Relaxed crystal structures

Ca5Si2O8(SO4) (Pnma), relaxed in r2SCAN:
{"group": "Pnma", "cell": {"a": 6.834, "b": 15.364, "c": 10.167}, "sites": [["Ca", "4c", 0.0482, 0.25, 0.1896], ["Ca", "8d", 0.1366, 0.5867, 0.5678], ["Ca", "8d", 0.144, 0.5963, 0.1589], ["Si", "8d", 0.1534, 0.5747, 0.8668], ["S", "4c", 0.0183, 0.25, 0.587], ["O", "4c", 0.2334, 0.25, 0.6015], ["O", "4c", 0.4556, 0.25, 0.0528], ["O", "8d", 0.0322, 0.1098, 0.0451], ["O", "8d", 0.0625, 0.6704, 0.3516], ["O", "8d", 0.1112, 0.0085, 0.7695], ["O", "8d", 0.1812, 0.0503, 0.4764], ["O", "8d", 0.2144, 0.6543, 0.7691]]}

Ca3Si3O8(OH)2 (P-1), relaxed in r2SCAN:
{"group": "P-1", "cell": {"a": 6.805, "b": 6.953, "c": 9.473, "alpha": 95.74, "beta": 108.68, "gamma": 95}, "sites": [["Ca", "2i", 0.1825, 0.2792, 0.3446], ["Ca", "2i", 0.2427, 0.096, 0.6801], ["Ca", "2i", 0.2676, 0.847, 0.0082], ["H", "2i", 0.0211, 0.4006, 0.6538], ["H", "2i", 0.0862, 0.4694, 0.8796], ["Si", "2i", 0.2705, 0.8023, 0.3759], ["Si", "2i", 0.2762, 0.304, 0.0489], ["Si", "2i", 0.3289, 0.6239, 0.661], ["O", "2i", 0.089, 0.1919, 0.0884], ["O", "2i", 0.0899, 0.6079, 0.2947], ["O", "2i", 0.1477, 0.9748, 0.4193], ["O", "2i", 0.1972, 0.7697, 0.7254], ["O", "2i", 0.2061, 0.4079, 0.5926], ["O", "2i", 0.2118, 0.5008, 0.9693], ["O", "2i", 0.3661, 0.1594, 0.9481], ["O", "2i", 0.4015, 0.8559, 0.2706], ["O", "2i", 0.4136, 0.7212, 0.5323], ["O", "2i", 0.4466, 0.3949, 0.2136]]}

Ca4Ti3SnSi4O20 (P-1), relaxed in r2SCAN:
{"group": "P-1", "cell": {"a": 5.46, "b": 5.493, "c": 13.005, "alpha": 92.21, "beta": 92.6, "gamma": 105.9}, "sites": [["Ca", "2i", 0.0366, 0.7052, 0.3649], ["Ca", "2i", 0.4607, 0.8037, 0.1268], ["Ti", "1a", 0, 0, 0], ["Ti", "2i", 0.247, 0.2538, 0.2472], ["Sn", "1h", 0.5, 0.5, 0.5], ["Si", "2i", 0.1955, 0.5544, 0.8776], ["Si", "2i", 0.3055, 0.9402, 0.6282], ["O", "2i", 0.0811, 0.5077, 0.1875], ["O", "2i", 0.0941, 0.9534, 0.712], ["O", "2i", 0.1953, 0.055, 0.1243], ["O", "2i", 0.2078, 0.33, 0.9547], ["O", "2i", 0.2369, 0.6677, 0.5626], ["O", "2i", 0.2544, 0.8259, 0.9439], ["O", "2i", 0.2846, 0.1578, 0.549], ["O", "2i", 0.291, 0.4467, 0.3695], ["O", "2i", 0.414, 0.546, 0.7965], ["O", "2i", 0.415, 1.0003, 0.3092]]}

Ca2TiSnSi2O10 (P-1), relaxed in r2SCAN:
{"group": "P-1", "cell": {"a": 5.462, "b": 5.534, "c": 7.132, "alpha": 104.47, "beta": 103.35, "gamma": 106.02}, "sites": [["Ca", "2i", 0.3334, 0.6666, 0.2245], ["Ti", "1a", 0, 0, 0], ["Sn", "1b", 0, 0, 0.5], ["Si", "2i", 0.3211, 0.6837, 0.7513], ["O", "2i", 0.0799, 0.9243, 0.2405], ["O", "2i", 0.1001, 0.6843, 0.8735], ["O", "2i", 0.2682, 0.3871, 0.5994], ["O", "2i", 0.3222, 0.8879, 0.6206], ["O", "2i", 0.386, 0.2418, 0.0783]]}
